Relaxed point defects in Ba3SiO5 (I4/mcm)

Each is one defect in a periodic cell, named by the atoms that it adds and removes. Nearby atoms may have rearranged, and its site needn't be the most stable one. Unless it was free, the lattice is the bulk crystal's, which may come from another functional.

Ba in place of one O atom (Ba25O39Si8, charge -4), loosely relaxed in r2SCAN:
72
Lattice="-7.2989 -7.2989 0 7.2989 -7.2989 0 0 0 11.2726" pbc="T T T"
Ba 1.344 -9.673 0.049
Ba -5.031 -5.992 0.073
O -0.031 -0.036 0.055
Ba 4.924 -8.68 0.206
O -1.548 -10.364 1.608
O -2.688 -6.739 1.715
O 0.642 -11.874 1.81
O -4.614 -8.435 1.81
O 2.587 -7.818 1.771
O 4.544 -6.186 1.789
O 1.106 -4.471 1.81
O -0.794 -2.664 1.972
Ba -2.888 -4.379 2.635
Si -0.391 -10.812 2.698
Ba -0.065 -14.434 2.815
Si -3.68 -7.513 2.774
Ba 0.041 -7.166 2.797
Si 3.599 -7.042 2.812
Ba 3.563 -3.657 2.883
Si 0.187 -3.628 2.861
Ba 2.196 -9.916 3.343
O -4.622 -6.471 3.615
O 4.554 -8.016 3.72
O -1.119 -11.865 3.811
O -2.82 -8.361 3.863
O 2.758 -6.113 3.863
O -0.64 -4.597 3.918
O 1.065 -2.701 3.876
Ba 1.361 -12.217 5.541
Ba -1.375 -2.273 5.517
O -0.024 -14.553 5.593
Ba -1.272 -9.623 5.643
Ba -4.981 -8.55 5.656
Ba -2.335 -5.994 5.687
Ba 4.965 -5.921 5.681
O -3.589 -3.67 5.666
O 3.622 -3.621 5.743
Ba 2.306 -8.384 5.813
Ba 1.315 -4.89 5.799
O -0.044 -7.175 5.863
O -0.863 -11.894 7.48
O -2.785 -8.24 7.526
O 4.678 -8.175 7.462
O -4.602 -6.314 7.464
O -1.077 -4.381 7.451
O 0.838 -2.584 7.482
O 1.005 -10.003 7.573
O 2.736 -6.357 7.706
Ba -3.63 -10.87 8.396
Si -0.094 -3.536 8.437
Si 0.052 -10.965 8.471
Ba 3.646 -10.944 8.468
Ba -0.062 -7.379 8.497
Si 3.742 -7.358 8.525
Si -3.706 -7.254 8.454
Ba 7.27 -7.29 8.464
O 0.854 -4.553 9.299
O -0.933 -10.04 9.397
O -4.677 -8.142 9.428
O -2.738 -6.36 9.409
O 0.933 -11.919 9.468
O 2.879 -8.356 9.486
O 4.69 -6.474 9.504
O -0.947 -2.628 9.498
O 3.539 -3.661 10.973
Ba 2.332 -5.941 11.124
Ba -1.221 -5.058 11.139
Ba -1.347 -12.288 11.176
Ba -2.392 -8.677 11.173
O 0.019 -7.365 11.159
O -3.567 -3.806 11.214
Ba 1.274 -2.352 11.237

Ba in place of one O atom (Ba25O39Si8, charge +3, atomic moments summing to 0.5 μB), loosely relaxed in r2SCAN:
72
Lattice="-7.2989 -7.2989 0 7.2989 -7.2989 0 0 0 11.2726" pbc="T T T"
Ba 5.026 -8.62 0.006
O -7.262 -7.329 0.002
O 2.875 -8.065 1.69
O -0.996 -10.03 1.831
O -2.776 -6.44 1.785
O 4.722 -6.175 1.787
O 0.921 -4.591 1.832
O -0.927 -2.757 1.822
O 0.976 -11.816 1.883
O -4.627 -8.292 1.872
Ba -0.33 -7.013 2.629
Ba -3.343 -3.996 2.62
Si 3.819 -7.124 2.71
Si -0.148 -11.045 2.76
Si -3.694 -7.356 2.82
Si 0.013 -3.652 2.813
Ba 3.577 -3.632 2.797
Ba 0.026 -0.068 2.803
O 4.69 -8.135 3.654
O 2.809 -6.308 3.703
Ba 1.952 -9.027 3.814
O -2.706 -8.21 3.804
O -4.56 -6.362 3.79
O -0.951 -4.619 3.757
O 0.893 -2.755 3.842
O -0.937 -11.897 3.871
O 3.368 -10.655 5.291
O 0.285 -7.589 5.306
Ba -2.348 -6.004 5.6
Ba 4.93 -6.023 5.638
Ba 1.371 -5.033 5.6
O 3.603 -3.661 5.602
Ba -1.381 -2.28 5.593
O -0.003 -0.047 5.615
Ba 1.265 -12.381 5.664
Ba -1.431 -9.688 5.678
Ba -5.012 -8.666 5.657
Ba 2.331 -8.6 6.667
O 0.756 -10.223 7.386
O -2.645 -8.139 7.435
O -4.487 -6.281 7.424
O -1.006 -4.64 7.395
O 0.871 -2.785 7.421
O -1.081 -12.029 7.623
O 4.774 -8.043 7.609
O 2.917 -6.172 7.628
Si -3.637 -7.274 8.414
Si -0.063 -3.708 8.384
Si -0.099 -11.058 8.49
Ba 3.603 -3.638 8.457
Ba 0.007 -0.045 8.461
Ba -0.2 -7.23 8.609
Si 3.807 -7.157 8.597
Ba -3.581 -3.834 8.606
O -4.602 -8.227 9.317
O 2.744 -8.215 9.315
O -0.929 -10.014 9.442
O 0.825 -4.668 9.374
O -1.009 -2.809 9.378
O 0.929 -11.894 9.454
O -2.737 -6.377 9.46
O 4.61 -6.372 9.729
Ba -1.285 -12.23 11.233
Ba 1.342 -9.607 11.174
Ba -2.409 -8.663 11.236
O -0.044 -7.309 11.226
Ba -1.283 -4.937 11.189
O -3.651 -3.691 11.227
O 3.604 -3.616 11.222
Ba 1.295 -2.351 11.213
Ba -5.014 -6.043 11.255
Ba 2.331 -5.928 11.255

Ba in place of one O atom (Ba25O39Si8, charge +1, atomic moments summing to 0.5 μB), loosely relaxed in r2SCAN:
72
Lattice="-7.2989 -7.2989 0 7.2989 -7.2989 0 0 0 11.2726" pbc="T T T"
Ba 5.022 -8.626 0.014
O 4.732 -6.153 1.65
O 2.891 -8.027 1.675
O 0.869 -11.949 1.8
O -1.025 -10.077 1.751
O -4.597 -8.299 1.846
O -2.746 -6.444 1.762
O 0.876 -4.623 1.809
O -0.981 -2.807 1.831
Ba -0.3 -7.167 2.633
Si 3.859 -7.059 2.632
Ba -3.471 -4.002 2.632
Ba 0.005 -14.524 2.763
Ba -3.582 -10.94 2.77
Si -0.004 -10.908 2.802
Si -3.663 -7.364 2.789
Si -0.018 -3.692 2.813
O 4.792 -8.022 3.567
O 2.891 -6.173 3.606
O -0.967 -11.879 3.782
O -2.68 -8.214 3.777
O -4.526 -6.373 3.756
O -0.964 -4.664 3.763
O 0.878 -2.782 3.819
Ba 2.168 -8.835 3.999
O 3.477 -10.696 5.415
Ba 1.28 -12.347 5.531
O 0.227 -7.462 5.533
Ba -1.379 -9.7 5.614
Ba -5.021 -8.668 5.61
Ba -2.32 -6.001 5.603
Ba 4.93 -6.013 5.634
Ba 1.391 -5.046 5.586
O 3.614 -3.639 5.626
Ba -1.411 -2.257 5.569
O 0.004 -0.03 5.625
Ba 2.175 -8.686 6.91
O 0.638 -10.481 7.234
O -2.669 -8.157 7.441
O -4.509 -6.297 7.411
O -1.022 -4.625 7.425
O 0.857 -2.774 7.409
O 4.753 -8.061 7.626
O 2.907 -6.169 7.678
O -1.22 -12.13 7.834
Si -3.668 -7.288 8.404
Si -0.067 -3.685 8.39
Ba 3.599 -3.636 8.44
Si -0.131 -11.119 8.498
Ba -0.009 -0.045 8.456
Ba -0.266 -7.161 8.607
Si 3.81 -7.162 8.623
Ba -3.569 -3.879 8.586
O -4.625 -8.231 9.324
O -0.849 -9.951 9.402
O 2.762 -8.205 9.4
O -2.762 -6.38 9.447
O 0.821 -4.643 9.38
O -1.007 -2.793 9.391
O 0.954 -11.888 9.461
O 4.616 -6.406 9.771
Ba -1.245 -12.19 11.22
Ba -2.396 -8.693 11.218
O -0.067 -7.284 11.237
Ba 2.331 -5.923 11.24
Ba -1.283 -4.926 11.232
O -3.647 -3.718 11.234
O 3.587 -3.605 11.18
Ba 1.288 -2.36 11.245
Ba 1.339 -9.607 11.269
Ba -5.044 -6.056 11.257
O 0.042 -0.071 11.25

Ba in place of one O atom (Ba25O39Si8, charge -1, atomic moments summing to 0.5 μB), loosely relaxed in r2SCAN:
72
Lattice="-7.2989 -7.2989 0 7.2989 -7.2989 0 0 0 11.2726" pbc="T T T"
Ba -1.309 -12.203 0.023
O -0.023 -0.1 0.121
Ba 4.975 -8.655 0.161
O 0.813 -12.023 1.702
O 2.745 -7.863 1.684
O 4.309 -5.806 1.707
O -0.959 -10.063 1.753
O -4.535 -8.426 1.837
O -2.617 -6.674 1.781
O 0.985 -4.615 1.806
O -0.958 -2.892 1.794
Ba -3.525 -4.373 2.455
Ba -0.029 -7.304 2.746
Si 3.676 -6.918 2.674
Ba 0.111 -14.474 2.812
Si 0.126 -10.885 2.786
Si -3.603 -7.508 2.804
Si 0.013 -3.739 2.794
Ba -3.63 -10.872 2.853
O 4.894 -7.768 3.354
O -4.536 -6.528 3.729
O -0.871 -11.825 3.796
O -0.877 -4.736 3.758
O 0.871 -2.777 3.805
Ba 2.693 -9.369 3.859
O -2.683 -8.34 3.853
O 2.724 -6.337 3.877
Ba -1.464 -2.237 5.461
Ba 1.296 -12.256 5.588
O -3.678 -10.912 5.597
Ba -5.033 -8.617 5.633
O -7.292 -7.301 5.628
Ba -2.374 -5.96 5.626
Ba 4.964 -5.965 5.561
O 3.606 -10.922 5.747
Ba -1.305 -9.658 5.665
Ba 1.295 -4.915 5.654
O -0.087 -7.167 5.912
Ba 2.06 -8.362 6.562
O -4.581 -6.355 7.423
O 0.825 -2.709 7.418
O -1.089 -11.917 7.535
O 0.98 -10.339 7.513
O -2.761 -8.241 7.505
O 4.722 -8.058 7.461
O -1.106 -4.49 7.452
O 2.955 -6.111 7.709
Ba -3.639 -10.879 8.407
Si -3.729 -7.304 8.435
Ba 7.234 -7.337 8.429
Si -0.125 -3.595 8.41
Si -0.062 -11.089 8.499
Ba -3.644 -3.731 8.458
Ba -0.324 -7.162 8.577
Si 3.834 -7.224 8.552
O 2.783 -8.254 9.299
O -0.88 -10.013 9.421
O -4.704 -8.208 9.38
O -2.795 -6.394 9.439
O 0.759 -4.593 9.362
O -0.996 -2.668 9.44
O 0.79 -12.07 9.486
O 4.753 -6.526 9.675
O 3.581 -3.581 11.019
Ba 2.332 -5.906 11.101
Ba -2.353 -8.71 11.234
O -0.023 -7.29 11.236
Ba -5.083 -6.097 11.204
Ba -1.299 -4.982 11.227
O -3.67 -3.756 11.199
Ba 1.268 -2.387 11.249
Ba 1.357 -9.617 11.263

Ba in place of one O atom (Ba25O39Si8, charge -3, atomic moments summing to 0.5 μB), loosely relaxed in r2SCAN:
72
Lattice="-7.2989 -7.2989 0 7.2989 -7.2989 0 0 0 11.2726" pbc="T T T"
Ba 1.342 -9.667 0.05
Ba -5.036 -5.993 0.082
O -0.025 -0.026 0.06
Ba 4.938 -8.665 0.188
O -1.543 -10.355 1.61
O -2.667 -6.759 1.734
O 0.649 -11.862 1.81
O -4.615 -8.438 1.813
O 2.598 -7.82 1.768
O 4.557 -6.188 1.808
O 1.09 -4.476 1.802
O -0.811 -2.669 1.976
Ba -2.898 -4.389 2.588
Si -0.387 -10.806 2.701
Ba -0.074 -14.438 2.814
Si -3.674 -7.53 2.78
Ba 0.054 -7.181 2.795
Si 3.602 -7.046 2.818
Ba 3.564 -3.663 2.88
Si 0.176 -3.633 2.859
Ba 2.189 -9.894 3.346
O -4.592 -6.467 3.623
O 4.541 -8.029 3.734
O -1.108 -11.854 3.819
O -2.816 -8.361 3.882
O 2.757 -6.12 3.869
O -0.663 -4.613 3.899
O 1.052 -2.716 3.886
Ba 1.362 -12.228 5.531
Ba -1.377 -2.269 5.511
O -0.024 -14.551 5.587
Ba -1.266 -9.623 5.646
O -3.595 -3.673 5.615
O -3.677 -10.913 5.747
Ba -4.994 -8.56 5.659
Ba -2.332 -5.986 5.707
Ba 4.962 -5.919 5.672
Ba 1.314 -4.895 5.789
Ba 2.301 -8.361 5.85
O -0.054 -7.171 5.869
O -4.594 -6.315 7.443
O -1.081 -4.391 7.434
O -0.858 -11.901 7.481
O -2.783 -8.229 7.535
O 4.674 -8.179 7.461
O 0.834 -2.596 7.47
O 1.019 -10.025 7.567
O 2.759 -6.336 7.694
Ba -3.625 -10.884 8.407
Si -0.1 -3.547 8.427
Si 0.06 -10.976 8.473
Ba 3.638 -10.941 8.469
Ba -0.035 -7.386 8.501
Si 3.746 -7.349 8.523
Ba 7.268 -7.292 8.451
Si -3.712 -7.244 8.458
O 0.843 -4.564 9.297
O -0.917 -10.042 9.4
O -4.692 -8.121 9.433
O -2.754 -6.34 9.416
O 0.939 -11.927 9.477
O 2.859 -8.338 9.473
O 4.699 -6.481 9.511
O -0.954 -2.642 9.49
O 3.533 -3.652 10.975
Ba 2.348 -5.933 11.133
Ba -1.222 -5.049 11.131
Ba -1.355 -12.282 11.185
Ba -2.4 -8.682 11.165
O 0.018 -7.356 11.162
O -3.565 -3.78 11.244
Ba 1.265 -2.348 11.235

Si in place of one O atom (Ba24O39Si9, charge +2), loosely relaxed in r2SCAN:
72
Lattice="-7.2989 -7.2989 0 7.2989 -7.2989 0 0 0 11.2726" pbc="T T T"
O 3.537 -3.649 0.034
O 3.614 -10.892 0.13
Ba -5.037 -5.975 0.057
Ba 2.333 -5.96 0.113
O 0.733 -11.897 1.737
O -1.305 -10.199 1.678
O 4.465 -6.862 1.679
O -2.828 -6.357 1.788
O -4.683 -8.206 1.894
O 0.901 -4.535 1.862
O -0.928 -2.663 1.853
O 2.329 -8.368 2.383
Ba -0.353 -6.974 2.547
Si -0.147 -10.838 2.624
Ba -3.727 -10.819 2.82
Si -3.724 -7.265 2.832
Ba -3.397 -3.746 2.813
Si -0.002 -3.586 2.84
Ba -0.028 -0.071 2.812
Si 3.625 -7.394 2.967
Si 1.385 -9.332 3.561
O -2.744 -8.148 3.807
O -4.587 -6.283 3.81
O 2.982 -6.145 3.762
O -0.933 -4.551 3.808
O -0.799 -11.581 3.931
O 0.908 -2.686 3.853
O 4.535 -8.293 3.972
O 0.611 -8.214 4.563
Ba 1.47 -4.989 5.532
O 0.033 -14.561 5.566
Ba 1.346 -12.222 5.602
Ba 5.031 -5.935 5.628
O -3.677 -10.899 5.663
Ba -1.424 -9.616 5.708
Ba -4.985 -8.583 5.676
Ba -2.36 -5.921 5.683
Ba -1.218 -2.312 5.78
O -3.484 -3.734 5.948
Ba 2.638 -8.748 6.129
O -0.616 -4.937 7.368
O -0.948 -11.9 7.509
O 0.796 -9.94 7.49
O -2.581 -8.058 7.483
O -4.589 -6.366 7.462
O 2.742 -6.325 7.454
O 0.962 -2.832 7.472
O 4.792 -7.993 7.634
Ba 0.08 -14.481 8.417
Si 0.062 -3.844 8.396
Si -0.056 -10.932 8.479
Si -3.632 -7.256 8.454
Si 3.67 -7.177 8.511
Ba 3.59 -3.685 8.488
Ba 0.035 -7.325 8.645
Ba -3.725 -3.8 8.584
O -1.073 -3.014 9.239
O 0.944 -11.825 9.43
O -4.534 -8.272 9.363
O 2.728 -8.224 9.368
O -0.989 -10.045 9.488
O -2.809 -6.28 9.486
O 0.967 -4.63 9.514
O 4.403 -6.203 9.573
Ba 5.036 -8.664 11.072
O -0.002 -0.036 11.127
Ba -1.393 -12.301 11.249
Ba -2.444 -8.64 11.221
O -0.04 -7.304 11.231
Ba -1.353 -4.922 11.207
Ba 1.285 -2.353 11.2
Ba 1.291 -9.635 11.253

Si in place of one O atom (Ba24O39Si9, charge +4), loosely relaxed in r2SCAN:
72
Lattice="-7.2989 -7.2989 0 7.2989 -7.2989 0 0 0 11.2726" pbc="T T T"
Ba 5.031 -8.6 -0.001
Ba 2.351 -5.92 0.007
O 0.79 -12.044 1.723
O -1.103 -10.163 1.723
O 4.263 -6.697 1.756
O -2.762 -6.411 1.782
O -4.613 -8.262 1.937
O 0.971 -4.526 1.871
O -0.879 -2.677 1.87
O 2.4 -8.549 2.49
Si -0.047 -10.993 2.644
Ba -0.236 -6.97 2.569
Ba -3.323 -3.886 2.57
Ba -3.693 -10.898 2.808
Ba -7.249 -7.343 2.805
Si -3.654 -7.303 2.85
Si 0.049 -3.599 2.855
Si 3.566 -7.386 3.05
Si 1.451 -9.494 3.57
O -2.65 -8.142 3.847
O -4.493 -6.301 3.848
O -0.916 -4.563 3.806
O -0.792 -11.745 3.894
O 0.938 -2.708 3.894
O 4.63 -8.186 3.971
O 2.768 -6.313 3.961
O 2.494 -10.359 4.489
O 0.593 -8.447 4.492
Ba -2.333 -5.987 5.599
O 3.608 -3.608 5.641
O 0.043 -0.043 5.643
Ba 1.252 -12.363 5.708
Ba -1.412 -9.698 5.708
Ba -4.933 -8.587 5.717
Ba 5.002 -5.944 5.652
Ba 1.435 -4.875 5.657
Ba -1.224 -2.218 5.661
Ba 2.462 -8.492 6.22
O -2.492 -7.989 7.412
O -4.337 -6.144 7.41
O -0.949 -4.608 7.361
O -0.951 -11.901 7.531
O 0.908 -10.043 7.473
O 0.91 -2.743 7.475
O 4.719 -8.107 7.585
O 2.841 -6.233 7.58
Si -3.524 -7.176 8.412
Si -0.041 -3.697 8.406
Si -0.008 -10.959 8.486
Ba 3.648 -3.655 8.503
Ba -0.002 -0.002 8.505
Si 3.733 -7.214 8.563
Ba -0.027 -7.282 8.699
Ba -3.632 -3.679 8.699
O -4.527 -8.177 9.227
O 2.727 -8.219 9.389
O 0.849 -4.652 9.4
O -1.003 -2.808 9.395
O 0.951 -11.865 9.461
O -0.912 -10 9.463
O -2.671 -6.32 9.516
O 4.593 -6.351 9.615
O 3.648 -10.938 11.248
Ba 1.294 -9.656 11.246
Ba -2.403 -8.651 11.249
Ba -1.264 -4.918 11.208
O 3.587 -3.636 11.232
Ba 1.31 -2.34 11.209
O 0.014 -0.063 11.231
Ba -1.338 -12.287 11.253
O 0.011 -7.304 11.251
Ba -5.001 -6.053 11.25

Si in place of one O atom (Ba24O39Si9, charge -2), loosely relaxed in r2SCAN:
72
Lattice="-7.2989 -7.2989 0 7.2989 -7.2989 0 0 0 11.2726" pbc="T T T"
Ba -2.343 -8.659 0.034
Ba -5.012 -5.996 0.031
O -0.028 -7.29 0.056
O -3.639 -3.68 0.059
Ba 1.314 -9.633 0.173
O 2.926 -8.028 1.558
O 0.533 -12.278 1.672
O -1.326 -10.415 1.671
O -4.583 -8.23 1.822
O -2.729 -6.377 1.819
O 0.979 -4.518 1.843
O -0.864 -2.672 1.842
O 4.698 -6.254 1.884
Si -0.215 -11.165 2.668
Si -3.656 -7.305 2.809
Ba 7.232 -7.298 2.822
Si 3.709 -7.243 2.756
Ba -0.053 -7.052 2.795
Ba -3.4 -3.7 2.794
Ba 3.654 -3.717 2.823
Si 0.062 -3.591 2.831
Si 1.196 -9.757 3.508
O 4.61 -8.204 3.747
O 2.748 -6.342 3.746
O -2.713 -8.215 3.788
O -4.565 -6.365 3.79
O -0.872 -4.518 3.821
O 0.971 -2.681 3.831
O -1.045 -11.991 3.853
Ba 1.344 -12.226 5.591
Ba -1.281 -9.607 5.591
Ba -4.941 -8.594 5.623
O 3.637 -3.636 5.635
O 0.014 -0.014 5.628
Ba -2.327 -5.975 5.685
Ba 4.98 -5.967 5.652
Ba 1.342 -4.958 5.658
Ba -1.31 -2.312 5.663
Ba 2.427 -8.525 5.793
O -0.004 -7.193 5.823
O -3.543 -3.654 5.828
O -0.899 -4.557 7.414
O -0.938 -11.889 7.541
O 0.928 -10.021 7.466
O -2.712 -8.214 7.496
O 4.667 -8.161 7.517
O -4.568 -6.367 7.495
O 2.783 -6.283 7.516
O 0.955 -2.699 7.52
Ba -3.617 -10.905 8.42
Ba -7.253 -7.266 8.422
Si -0.008 -3.661 8.443
Si 0.02 -10.93 8.47
Ba 3.596 -10.946 8.475
Ba 0.004 -7.353 8.473
Si -3.631 -7.28 8.477
Si 3.665 -7.282 8.469
O 0.967 -11.854 9.439
O -0.906 -9.985 9.438
O 2.698 -8.251 9.367
O -2.694 -6.339 9.437
O 0.881 -4.619 9.426
O -0.968 -2.772 9.423
O -4.55 -8.205 9.464
O 4.547 -6.399 9.503
Ba -1.355 -12.305 11.119
O 3.568 -3.638 11.107
O 0.014 -0.082 11.101
Ba 4.995 -8.615 11.235
Ba 2.332 -5.958 11.237
Ba 1.312 -2.338 11.238
Ba -1.315 -4.969 11.25

Si in place of one O atom (Ba24O39Si9, charge +3, atomic moments summing to 0.4 μB), loosely relaxed in r2SCAN:
72
Lattice="-7.2989 -7.2989 0 7.2989 -7.2989 0 0 0 11.2726" pbc="T T T"
O 3.659 -10.929 0.029
Ba -5.006 -6.035 0.012
Ba 2.364 -5.933 0.031
O 0.75 -12.021 1.714
O -1.208 -10.208 1.681
O 4.321 -6.692 1.771
O -2.771 -6.393 1.788
O -4.616 -8.246 1.928
O 0.972 -4.526 1.876
O -0.866 -2.669 1.881
O 2.37 -8.478 2.43
Si -0.106 -10.96 2.611
Ba -0.273 -6.919 2.572
Ba -3.302 -3.856 2.648
Ba -3.682 -10.9 2.803
Ba -7.253 -7.316 2.819
Si -3.66 -7.294 2.854
Si 0.066 -3.587 2.864
Si 3.579 -7.385 3.04
Si 1.363 -9.399 3.478
O -2.664 -8.15 3.836
O -4.515 -6.307 3.844
O -0.884 -4.552 3.828
O -0.8 -11.695 3.901
O 2.801 -6.299 3.949
O 0.967 -2.701 3.891
O 4.602 -8.237 3.965
O 2.323 -10.356 4.324
O 0.596 -8.368 4.47
O -3.675 -10.914 5.644
O -7.253 -7.312 5.63
Ba 1.312 -12.324 5.711
Ba -1.397 -9.653 5.698
Ba -4.918 -8.561 5.688
Ba -2.32 -5.918 5.694
Ba 5.033 -5.949 5.66
Ba 1.453 -4.926 5.654
Ba -1.199 -2.256 5.702
Ba 2.582 -8.64 6.163
O -0.834 -4.678 7.409
O -0.959 -11.895 7.548
O 0.873 -10.009 7.463
O -2.563 -8.081 7.462
O -4.455 -6.274 7.471
O 2.815 -6.28 7.539
O 0.961 -2.751 7.493
O 4.758 -8.083 7.598
Si 0.025 -3.711 8.434
Si -0.014 -10.941 8.483
Ba -7.254 -7.286 8.484
Si -3.567 -7.24 8.456
Si 3.72 -7.224 8.543
Ba 3.644 -3.645 8.509
Ba 0.004 -7.298 8.659
Ba -3.631 -3.731 8.655
O 0.965 -11.839 9.448
O -4.523 -8.215 9.355
O 2.729 -8.242 9.376
O 0.916 -4.638 9.448
O -0.966 -2.822 9.392
O -0.911 -9.989 9.471
O -2.681 -6.327 9.493
O 4.543 -6.339 9.607
Ba -1.348 -12.288 11.217
Ba 1.309 -9.656 11.238
Ba 5.033 -8.606 11.247
O 0.002 -7.298 11.231
Ba -1.281 -4.913 11.2
O 3.58 -3.657 11.235
Ba 1.327 -2.339 11.236
O 0.008 -0.051 11.22
Ba -2.422 -8.658 11.257

Si in place of one O atom (Ba24O39Si9, charge +1, atomic moments summing to 0.5 μB), loosely relaxed in r2SCAN:
72
Lattice="-7.2989 -7.2989 0 7.2989 -7.2989 0 0 0 11.2726" pbc="T T T"
O 3.631 -10.945 0.082
Ba 1.326 -9.63 0.127
Ba -5.029 -5.963 0.076
Ba 2.361 -5.96 0.097
O -1.349 -10.248 1.698
O 2.904 -8.193 1.73
O -2.782 -6.365 1.815
O -0.923 -2.655 1.848
O 0.726 -11.881 1.859
O -4.653 -8.201 1.874
O 4.765 -6.429 1.856
O 0.908 -4.516 1.854
Ba -0.256 -6.963 2.564
Si -0.308 -10.947 2.737
Si -3.701 -7.276 2.837
Si 3.759 -7.311 2.821
Ba 7.267 -7.283 2.82
Ba -3.474 -3.6 2.804
Si -0.006 -3.58 2.837
Ba 3.573 -3.639 2.789
O 2.849 -6.294 3.726
Si 1.109 -9.474 3.751
O -2.753 -8.175 3.829
O -4.583 -6.298 3.811
O -0.941 -4.544 3.8
O -1.058 -11.835 3.889
O 4.626 -8.242 3.872
O 0.91 -2.7 3.859
O 0.448 -8.203 4.685
Ba 1.429 -5.028 5.533
Ba 1.32 -12.255 5.628
O -7.269 -7.291 5.629
Ba 4.997 -5.995 5.647
Ba -2.368 -5.936 5.649
Ba -1.466 -9.698 5.719
Ba -4.976 -8.597 5.655
O 3.557 -3.665 5.674
Ba -1.225 -2.329 5.74
O -3.509 -3.718 5.876
Ba 2.663 -8.692 6.003
O -0.665 -4.886 7.378
O -0.933 -11.9 7.538
O 0.856 -9.969 7.459
O -2.599 -8.075 7.469
O -4.583 -6.358 7.46
O 2.708 -6.363 7.489
O 0.943 -2.808 7.481
O 4.754 -8.051 7.631
Si 0.039 -3.812 8.412
Si -0.012 -10.917 8.479
Si -3.631 -7.253 8.451
Ba -7.235 -7.234 8.457
Si 3.653 -7.226 8.529
Ba 3.564 -3.683 8.521
Ba 0.036 -7.351 8.645
Ba -3.72 -3.73 8.6
O -1.062 -2.961 9.281
O -4.541 -8.259 9.366
O 2.718 -8.256 9.401
O 0.968 -11.807 9.45
O -0.945 -9.993 9.458
O -2.795 -6.291 9.481
O 0.95 -4.619 9.508
O 4.417 -6.244 9.564
O 0.01 -0.023 11.132
Ba -1.352 -12.275 11.204
Ba -2.449 -8.646 11.242
Ba 4.988 -8.605 11.208
O -0.04 -7.3 11.233
Ba -1.368 -4.906 11.221
O 3.541 -3.633 11.241
Ba 1.287 -2.324 11.226

Si in place of one O atom (Ba24O39Si9, charge -1, atomic moments summing to 0.4 μB), loosely relaxed in r2SCAN:
72
Lattice="-7.2989 -7.2989 0 7.2989 -7.2989 0 0 0 11.2726" pbc="T T T"
Ba -2.35 -8.657 0.013
Ba -5.008 -6.003 0.012
Ba 1.312 -9.636 0.092
O -0.021 -7.301 0.073
O -3.65 -3.672 0.075
O 0.542 -12.263 1.648
O -1.313 -10.405 1.648
O 2.841 -8.109 1.684
O -4.578 -8.227 1.821
O -2.72 -6.37 1.815
O 0.979 -4.519 1.845
O -0.867 -2.672 1.844
O 4.653 -6.3 1.874
Si -0.213 -11.163 2.618
Si -3.649 -7.3 2.802
Si 3.689 -7.262 2.803
Ba 7.25 -7.313 2.811
Ba -0.071 -7.011 2.795
Ba -3.361 -3.72 2.794
Ba 3.637 -3.701 2.81
Si 0.065 -3.586 2.831
Si 1.213 -9.742 3.507
O -2.704 -8.21 3.779
O 4.611 -8.202 3.788
O -4.56 -6.355 3.78
O 2.749 -6.339 3.788
O -0.869 -4.517 3.818
O 0.975 -2.676 3.826
O -0.969 -11.917 3.877
Ba 1.36 -12.247 5.596
O -3.643 -10.924 5.623
Ba -1.301 -9.59 5.596
Ba -4.941 -8.594 5.624
O -7.273 -7.294 5.62
Ba 4.993 -5.956 5.648
Ba -2.323 -5.973 5.687
Ba 1.35 -4.95 5.668
Ba -1.3 -2.303 5.669
O 0.002 -7.204 5.814
O -3.553 -3.647 5.817
Ba 2.437 -8.513 5.865
O 0.908 -10.039 7.409
O -0.903 -4.558 7.423
O -2.715 -8.222 7.479
O 4.672 -8.15 7.516
O -4.575 -6.37 7.478
O 2.795 -6.278 7.516
O 0.953 -2.698 7.529
O -0.953 -11.905 7.557
Ba -3.638 -10.91 8.427
Si 0.019 -10.93 8.449
Ba -7.259 -7.289 8.429
Ba 3.629 -10.966 8.471
Si -3.636 -7.286 8.459
Ba -0.017 -7.32 8.472
Si 3.663 -7.285 8.476
Si -0.009 -3.661 8.451
O 2.679 -8.271 9.343
O 0.984 -11.83 9.425
O -0.883 -9.967 9.425
O -2.695 -6.342 9.415
O 0.882 -4.621 9.434
O -0.972 -2.771 9.431
O -4.551 -8.205 9.452
O 4.526 -6.42 9.535
Ba -1.363 -12.312 11.093
O 3.57 -3.649 11.121
O 0.002 -0.08 11.116
Ba -1.316 -4.969 11.235
Ba 1.314 -2.336 11.23
Ba 4.98 -8.613 11.258
Ba 2.334 -5.971 11.259
